Relaxed structures: HgGa4Sb4Se

In HgGa4Sb4Se, one Sb atom in 12 (site 4 of 4) was replaced by S, Sn or Te. All runs used one cell of 30 atoms, in which the atoms and the lattice relaxed.

HgGa4Sb4Se (Cm), relaxed in r2SCAN (our DFT code):
{"group": "Cm", "cell": {"a": 7.52, "b": 4.343, "c": 17.901, "beta": 98.05}, "sites": [["Ga", "2a", 0.0987, 0.5, 0.7968], ["Ga", "2a", 0.1989, 0, 0.5973], ["Ga", "2a", 0.2995, 0.5, 0.3979], ["Ga", "2a", 0.3995, 0, 0.1997], ["Hg", "2a", 0.0005, 0, 0.9995], ["Sb", "2a", 0.0488, 0.5, 0.647], ["Sb", "2a", 0.1495, 0, 0.4477], ["Sb", "2a", 0.2489, 0.5, 0.2483], ["Sb", "2a", 0.4485, 0.5, 0.8457], ["Se", "2a", 0.3548, 0, 0.063]]}

HgGa4Sb4Se (Cm), relaxed in PBEsol (our DFT code):
{"group": "Cm", "cell": {"a": 7.488, "b": 4.326, "c": 17.838, "beta": 98.05}, "sites": [["Ga", "2a", 0.1011, 0.5, 0.8013], ["Ga", "2a", 0.2006, 0, 0.6026], ["Ga", "2a", 0.3011, 0.5, 0.4027], ["Ga", "2a", 0.4011, 0, 0.2026], ["Hg", "2a", 0.499, 0.5, 0.999], ["Sb", "2a", 0.0511, 0, 0.1532], ["Sb", "2a", 0.2514, 0, 0.7523], ["Sb", "2a", 0.3503, 0.5, 0.5524], ["Sb", "2a", 0.4511, 0, 0.3525], ["Se", "2a", 0.1456, 0.5, 0.9386]]}

HgGa4Sb4Se (Cm), relaxed in HSE06 (our DFT code):
{"group": "Cm", "cell": {"a": 7.522, "b": 4.342, "c": 17.937, "beta": 98.04}, "sites": [["Ga", "2a", 0.0989, 0.5, 0.797], ["Ga", "2a", 0.1991, 0, 0.5974], ["Ga", "2a", 0.2993, 0.5, 0.3978], ["Ga", "2a", 0.3996, 0, 0.1993], ["Hg", "2a", 0.0006, 0, 0.0001], ["Sb", "2a", 0.049, 0.5, 0.6471], ["Sb", "2a", 0.1492, 0, 0.4476], ["Sb", "2a", 0.2491, 0.5, 0.248], ["Sb", "2a", 0.4486, 0.5, 0.8462], ["Se", "2a", 0.3544, 0, 0.0624]]}

HgGa4Sb4Se (Cm), relaxed in LDA (CP2K):
{"group": "Cm", "cell": {"a": 7.422, "b": 4.287, "c": 17.694, "beta": 98.04}, "sites": [["Ga", "2a", 0.0989, 0.5, 0.7972], ["Ga", "2a", 0.1988, 0, 0.5972], ["Ga", "2a", 0.2994, 0.5, 0.3974], ["Ga", "2a", 0.3991, 0, 0.199], ["Hg", "2a", 0.0011, 0, 0.0013], ["Sb", "2a", 0.0488, 0.5, 0.6473], ["Sb", "2a", 0.1495, 0, 0.4476], ["Sb", "2a", 0.2487, 0.5, 0.2477], ["Sb", "2a", 0.4488, 0.5, 0.8466], ["Se", "2a", 0.3543, 0, 0.0613]]}

S substituting for Sb (site 4 of 4) in HgGa4Sb4Se (Cm), 1 in 12, relaxed in r2SCAN (our DFT code):
30
Lattice="6.4811 -3.7585 -0.0062 0 -7.517 -0.0123 0 2.4763 -17.8073" pbc="T T T"
Hg 4.324 -5.07 -17.725
Hg 6.478 -1.311 -17.719
Sb 6.48 -8.78 -15.022
Sb 4.322 -5.021 -15.016
S 2.16 -1.266 -14.958
Ga 2.16 -6.465 -14.186
Ga 0.158 -2.43 -14.18
Ga 4.162 -2.43 -14.18
Sb 2.16 -6.3 -11.521
Sb 0.024 -2.499 -11.515
Sb 4.296 -2.499 -11.515
Ga 4.333 -7.524 -10.636
Ga 2.16 -3.786 -10.633
Ga 6.469 -3.765 -10.63
Sb 4.33 -7.52 -7.975
Sb 2.16 -3.779 -7.975
Sb 6.471 -3.762 -7.969
Ga 0.002 -5.024 -7.08
Ga 4.319 -5.024 -7.08
Ga 2.16 -1.27 -7.106
Sb 0.006 -5.009 -4.419
Sb 4.314 -5.009 -4.419
Sb 2.16 -1.263 -4.435
Ga 2.16 -6.29 -3.578
Ga 6.473 -6.263 -3.577
Ga 4.329 -2.505 -3.571
Se 2.16 -6.361 -1.126
Se 6.417 -6.235 -1.124
Se 4.385 -2.477 -1.118
Hg 2.16 -3.788 -0.561

S substituting for Sb (site 4 of 4) in HgGa4Sb4Se (Cm), 1 in 12, relaxed in PBEsol (our DFT code):
30
Lattice="6.4586 -3.7459 -0.0069 0 -7.4917 -0.0138 0 2.4643 -17.5602" pbc="T T T"
Sb 6.454 -8.754 -14.882
Sb 4.311 -5.008 -14.875
S 2.153 -1.265 -14.86
Ga 2.153 -6.417 -14.049
Ga 0.136 -2.44 -14.046
Ga 4.17 -2.44 -14.046
Sb 2.153 -6.282 -11.397
Sb 0.033 -2.487 -11.393
Sb 4.273 -2.487 -11.393
Ga 4.325 -7.494 -10.525
Ga 2.153 -3.779 -10.507
Ga 6.44 -3.748 -10.518
Sb 4.318 -7.495 -7.877
Sb 2.153 -3.769 -7.859
Sb 6.446 -3.749 -7.87
Ga 6.456 -8.757 -6.984
Ga 4.309 -5.011 -6.977
Ga 2.153 -1.261 -7.013
Sb 2.153 -1.242 -4.353
Sb 6.45 -8.747 -4.337
Sb 4.315 -5.001 -4.33
Ga 2.153 -6.244 -3.495
Ga 0.016 -2.509 -3.486
Ga 4.289 -2.509 -3.486
Se 2.153 -6.279 -1.051
Se 6.455 -6.253 -1.048
Se 4.309 -2.507 -1.041
Hg 2.153 -3.788 -0.096
Hg 4.31 -7.522 -0.019
Hg 6.455 -3.776 -0.013

S substituting for Sb (site 4 of 4) in HgGa4Sb4Se (Cm), 1 in 12, relaxed in HSE06 (our DFT code):
30
Lattice="6.4895 -3.7545 -0.0028 0 -7.509 -0.0056 0 2.4898 -17.8519" pbc="T T T"
Hg 4.333 -5.034 -17.779
Hg 6.483 -1.279 -17.776
Sb 0 -5.011 -15.059
Sb 4.327 -5.011 -15.059
S 2.163 -1.259 -14.969
Ga 2.163 -6.441 -14.218
Ga 0.151 -2.425 -14.213
Ga 4.176 -2.425 -14.213
Sb 2.163 -6.284 -11.549
Sb 0.022 -2.491 -11.544
Sb 4.305 -2.491 -11.544
Ga 4.336 -7.506 -10.656
Ga 2.163 -3.771 -10.658
Ga 6.48 -3.752 -10.653
Sb 4.334 -7.506 -7.989
Sb 2.163 -3.765 -7.994
Sb 6.482 -3.751 -7.986
Ga 0.003 -5.009 -7.095
Ga 4.324 -5.009 -7.095
Ga 2.163 -1.258 -7.116
Sb 0.009 -5.003 -4.429
Sb 4.318 -5.003 -4.429
Sb 2.163 -1.262 -4.441
Ga 2.163 -6.28 -3.573
Ga 6.479 -6.253 -3.574
Ga 4.337 -2.498 -3.571
Se 2.163 -6.342 -1.115
Se 6.435 -6.228 -1.114
Se 4.381 -2.473 -1.111
Hg 2.163 -3.776 -0.527

S substituting for Sb (site 4 of 4) in HgGa4Sb4Se (Cm), 1 in 12, relaxed in LDA (CP2K):
30
Lattice="6.4024 -3.7112 -0.0054 0 -7.4224 -0.0107 0 2.4484 -17.4101" pbc="T T T"
Sb 6.396 -8.669 -14.762
Sb 4.275 -4.958 -14.756
S 2.134 -1.25 -14.717
Ga 2.134 -6.339 -13.924
Ga 0.121 -2.421 -13.922
Ga 4.148 -2.421 -13.922
Sb 2.134 -6.223 -11.298
Sb 0.031 -2.464 -11.296
Sb 4.238 -2.464 -11.296
Ga 4.286 -7.424 -10.433
Ga 2.134 -3.741 -10.418
Ga 6.385 -3.713 -10.428
Sb 4.279 -7.424 -7.808
Sb 2.134 -3.731 -7.793
Sb 6.392 -3.713 -7.802
Ga 6.399 -8.673 -6.925
Ga 4.272 -4.962 -6.92
Ga 2.134 -1.246 -6.949
Sb 6.392 -8.665 -4.3
Sb 4.279 -4.954 -4.295
Sb 2.134 -1.228 -4.313
Ga 2.134 -6.18 -3.468
Ga 0.018 -2.486 -3.458
Ga 4.25 -2.486 -3.458
Se 2.134 -6.195 -1.037
Se 0.003 -2.489 -1.027
Se 4.265 -2.489 -1.027
Hg 4.262 -7.449 -0.039
Hg 2.134 -3.738 -0.017
Hg 0.007 -0.027 -0.028

Sn substituting for Sb (site 4 of 4) in HgGa4Sb4Se (Cm), 1 in 12, relaxed in r2SCAN (our DFT code):
30
Lattice="6.5149 -3.7576 -0.0008 0 -7.5151 -0.0016 0 2.5013 -17.7484" pbc="T T T"
Hg 2.172 -1.264 -17.658
Sb 0 -5.011 -15.012
Sb 4.343 -5.011 -15.012
Sn 2.172 -1.254 -14.98
Ga 2.172 -6.278 -14.154
Ga 0.013 -2.496 -14.152
Ga 4.33 -2.496 -14.152
Sb 6.501 -6.27 -11.492
Sb 2.172 -6.248 -11.493
Sb 4.357 -2.512 -11.491
Ga 4.332 -7.521 -10.599
Ga 2.172 -3.744 -10.602
Ga 0.011 -0.006 -10.597
Sb 4.34 -7.521 -7.945
Sb 2.172 -3.759 -7.95
Sb 0.003 -0.006 -7.944
Ga 0.001 -5.013 -7.065
Ga 4.342 -5.013 -7.065
Ga 2.172 -1.258 -7.054
Sb 0.005 -5.006 -4.416
Sb 4.338 -5.006 -4.416
Sb 2.172 -1.257 -4.409
Ga 2.172 -6.269 -3.544
Ga 6.505 -6.257 -3.543
Ga 4.353 -2.499 -3.542
Se 2.172 -6.272 -1.135
Se 6.511 -6.265 -1.135
Se 4.347 -2.508 -1.134
Hg 4.344 -7.521 -0.002
Hg 0 -0.005 -0.001

Sn substituting for Sb (site 4 of 4) in HgGa4Sb4Se (Cm), 1 in 12, relaxed in PBEsol (our DFT code):
30
Lattice="6.4968 -3.7457 -0.0015 0 -7.4914 -0.003 0 2.4901 -17.6178" pbc="T T T"
Hg 2.166 -1.26 -17.564
Sb 0 -4.999 -14.912
Sb 4.331 -4.999 -14.912
Sn 2.166 -1.254 -14.883
Ga 2.166 -6.261 -14.068
Ga 0.012 -2.492 -14.066
Ga 4.319 -2.492 -14.066
Sb 6.483 -6.252 -11.414
Sb 2.166 -6.23 -11.415
Sb 4.345 -2.506 -11.413
Ga 4.319 -7.5 -10.53
Ga 2.166 -3.733 -10.532
Ga 0.012 -0.009 -10.527
Sb 4.328 -7.501 -7.885
Sb 2.166 -3.75 -7.888
Sb 0.003 -0.009 -7.882
Ga 0.001 -5 -7.013
Ga 4.33 -5 -7.013
Ga 2.166 -1.257 -7
Sb 0.005 -4.99 -4.371
Sb 4.326 -4.99 -4.371
Sb 2.166 -1.252 -4.363
Ga 2.166 -6.248 -3.506
Ga 6.488 -6.237 -3.506
Ga 4.34 -2.492 -3.504
Se 2.166 -6.249 -1.092
Se 6.495 -6.247 -1.092
Se 4.333 -2.501 -1.09
Hg 4.331 -7.495 -0.025
Hg 0 -0.004 -0.022

Sn substituting for Sb (site 4 of 4) in HgGa4Sb4Se (Cm), 1 in 12, relaxed in HSE06 (our DFT code):
30
Lattice="6.504 -3.7549 -0.0001 0 -7.5097 -0.0002 0 2.5027 -17.8494" pbc="T T T"
Hg 2.168 -1.258 -17.789
Sb 0.001 -5.006 -15.12
Sb 4.335 -5.006 -15.12
Sn 2.168 -1.252 -15.106
Ga 2.168 -6.273 -14.213
Ga 0.012 -2.494 -14.213
Ga 4.324 -2.494 -14.213
Sb 6.49 -6.265 -11.552
Sb 2.168 -6.243 -11.552
Sb 4.35 -2.51 -11.552
Ga 2.168 -3.742 -10.65
Ga 4.325 -7.516 -10.645
Ga 0.011 -0.006 -10.645
Sb 4.333 -7.511 -7.985
Sb 2.168 -3.75 -7.992
Sb 0.003 -0.001 -7.985
Ga 0.002 -5.005 -7.095
Ga 4.334 -5.005 -7.095
Ga 2.168 -1.254 -7.084
Sb 0.006 -5.002 -4.439
Sb 4.33 -5.002 -4.439
Sb 2.168 -1.259 -4.431
Ga 2.168 -6.268 -3.557
Ga 6.493 -6.253 -3.557
Ga 4.347 -2.498 -3.557
Se 2.168 -6.268 -1.139
Se 6.497 -6.257 -1.139
Se 4.343 -2.502 -1.138
Hg 4.336 -7.513 -0.023
Hg 0 -0.004 -0.022

Sn substituting for Sb (site 4 of 4) in HgGa4Sb4Se (Cm), 1 in 12, relaxed in LDA (CP2K):
30
Lattice="6.4359 -3.7107 -0.0017 0 -7.4214 -0.0033 0 2.466 -17.4652" pbc="T T T"
Hg 2.145 -1.251 -17.412
Sb 0.001 -4.953 -14.776
Sb 4.29 -4.953 -14.776
Sn 2.145 -1.243 -14.758
Ga 2.145 -6.215 -13.95
Ga 0.022 -2.464 -13.948
Ga 4.269 -2.464 -13.948
Sb 2.145 -6.173 -11.319
Sb 6.424 -6.192 -11.318
Sb 4.303 -2.481 -11.316
Ga 4.28 -7.428 -10.441
Ga 2.145 -3.699 -10.443
Ga 0.011 -0.007 -10.438
Sb 4.288 -7.43 -7.818
Sb 2.145 -3.715 -7.821
Sb 0.003 -0.008 -7.815
Ga 0.001 -4.953 -6.952
Ga 4.29 -4.953 -6.952
Ga 2.145 -1.245 -6.942
Sb 0.004 -4.944 -4.332
Sb 4.286 -4.944 -4.332
Sb 2.145 -1.241 -4.326
Ga 2.145 -6.19 -3.478
Ga 6.428 -6.18 -3.477
Ga 4.298 -2.47 -3.476
Se 2.145 -6.188 -1.075
Se 0.002 -2.48 -1.073
Se 4.289 -2.48 -1.073
Hg 4.291 -7.426 -0.027
Hg 0 -0.005 -0.024

Te substituting for Sb (site 4 of 4) in HgGa4Sb4Se (Cm), 1 in 12, relaxed in r2SCAN (our DFT code):
30
Lattice="6.5362 -3.7899 -0.0071 0 -7.5797 -0.0141 0 2.4934 -17.783" pbc="T T T"
Sb 0.001 -5.064 -15.058
Sb 4.357 -5.064 -15.058
Te 2.179 -1.274 -15.12
Ga 6.505 -6.351 -14.13
Ga 2.179 -6.298 -14.127
Ga 4.389 -2.561 -14.123
Sb 2.179 -6.337 -11.473
Sb 0.013 -2.527 -11.468
Sb 4.345 -2.527 -11.468
Ga 4.367 -7.588 -10.61
Ga 2.179 -3.812 -10.604
Ga 6.527 -3.798 -10.603
Sb 4.361 -7.588 -7.949
Sb 2.179 -3.803 -7.946
Sb 6.533 -3.798 -7.942
Ga 0.001 -5.066 -7.073
Ga 4.356 -5.066 -7.073
Ga 2.179 -1.28 -7.078
Sb 0.004 -5.054 -4.41
Sb 4.354 -5.054 -4.41
Sb 2.179 -1.271 -4.412
Ga 2.179 -6.335 -3.583
Ga 6.531 -6.321 -3.582
Ga 4.363 -2.531 -3.575
Se 2.179 -6.388 -1.135
Se 6.497 -6.31 -1.133
Se 4.396 -2.52 -1.126
Hg 2.179 -3.829 -0.373
Hg 4.36 -7.618 -0.015
Hg 6.534 -3.828 -0.008

Te substituting for Sb (site 4 of 4) in HgGa4Sb4Se (Cm), 1 in 12, relaxed in PBEsol (our DFT code):
30
Lattice="6.5142 -3.7771 -0.007 0 -7.5543 -0.0139 0 2.4852 -17.6401" pbc="T T T"
Sb 0 -5.049 -14.964
Sb 4.342 -5.049 -14.964
Te 2.171 -1.272 -15.006
Ga 2.171 -6.274 -14.031
Ga 6.478 -6.335 -14.033
Ga 4.379 -2.557 -14.026
Sb 2.171 -6.318 -11.387
Sb 0.014 -2.518 -11.382
Sb 4.328 -2.518 -11.382
Ga 4.354 -7.562 -10.531
Ga 2.171 -3.803 -10.524
Ga 6.503 -3.785 -10.524
Sb 4.346 -7.563 -7.881
Sb 2.171 -3.792 -7.875
Sb 6.511 -3.786 -7.874
Ga 0 -5.052 -7.016
Ga 4.342 -5.052 -7.016
Ga 2.171 -1.276 -7.023
Sb 0.001 -5.035 -4.363
Sb 4.342 -5.035 -4.363
Sb 2.171 -1.261 -4.366
Ga 2.171 -6.306 -3.543
Ga 6.513 -6.3 -3.543
Ga 4.343 -2.522 -3.536
Se 2.171 -6.351 -1.094
Se 6.488 -6.294 -1.092
Se 4.369 -2.517 -1.085
Hg 2.171 -3.813 -0.313
Hg 4.345 -7.587 -0.055
Hg 6.511 -3.81 -0.048

Te substituting for Sb (site 4 of 4) in HgGa4Sb4Se (Cm), 1 in 12, relaxed in LDA (CP2K):
30
Lattice="6.4604 -3.7444 -0.0062 0 -7.4887 -0.0123 0 2.4672 -17.4959" pbc="T T T"
Te 2.153 -1.26 -14.875
Sb 0 -5.004 -14.841
Sb 4.307 -5.004 -14.841
Ga 6.418 -6.282 -13.914
Ga 2.153 -6.21 -13.912
Ga 4.349 -2.538 -13.908
Sb 2.153 -6.262 -11.291
Sb 0.013 -2.496 -11.287
Sb 4.294 -2.496 -11.287
Ga 4.317 -7.495 -10.442
Ga 2.153 -3.767 -10.435
Ga 6.45 -3.751 -10.436
Sb 4.31 -7.497 -7.815
Sb 2.153 -3.758 -7.809
Sb 6.458 -3.753 -7.809
Ga 0 -5.006 -6.96
Ga 4.307 -5.006 -6.96
Ga 2.153 -1.263 -6.965
Sb 0.001 -4.993 -4.329
Sb 4.306 -4.993 -4.329
Sb 2.153 -1.251 -4.331
Ga 2.153 -6.251 -3.519
Ga 6.46 -6.246 -3.518
Ga 4.308 -2.502 -3.512
Se 2.153 -6.291 -1.082
Se 6.436 -6.238 -1.08
Se 4.332 -2.494 -1.074
Hg 2.153 -3.775 -0.291
Hg 4.309 -7.514 -0.062
Hg 6.458 -3.77 -0.055
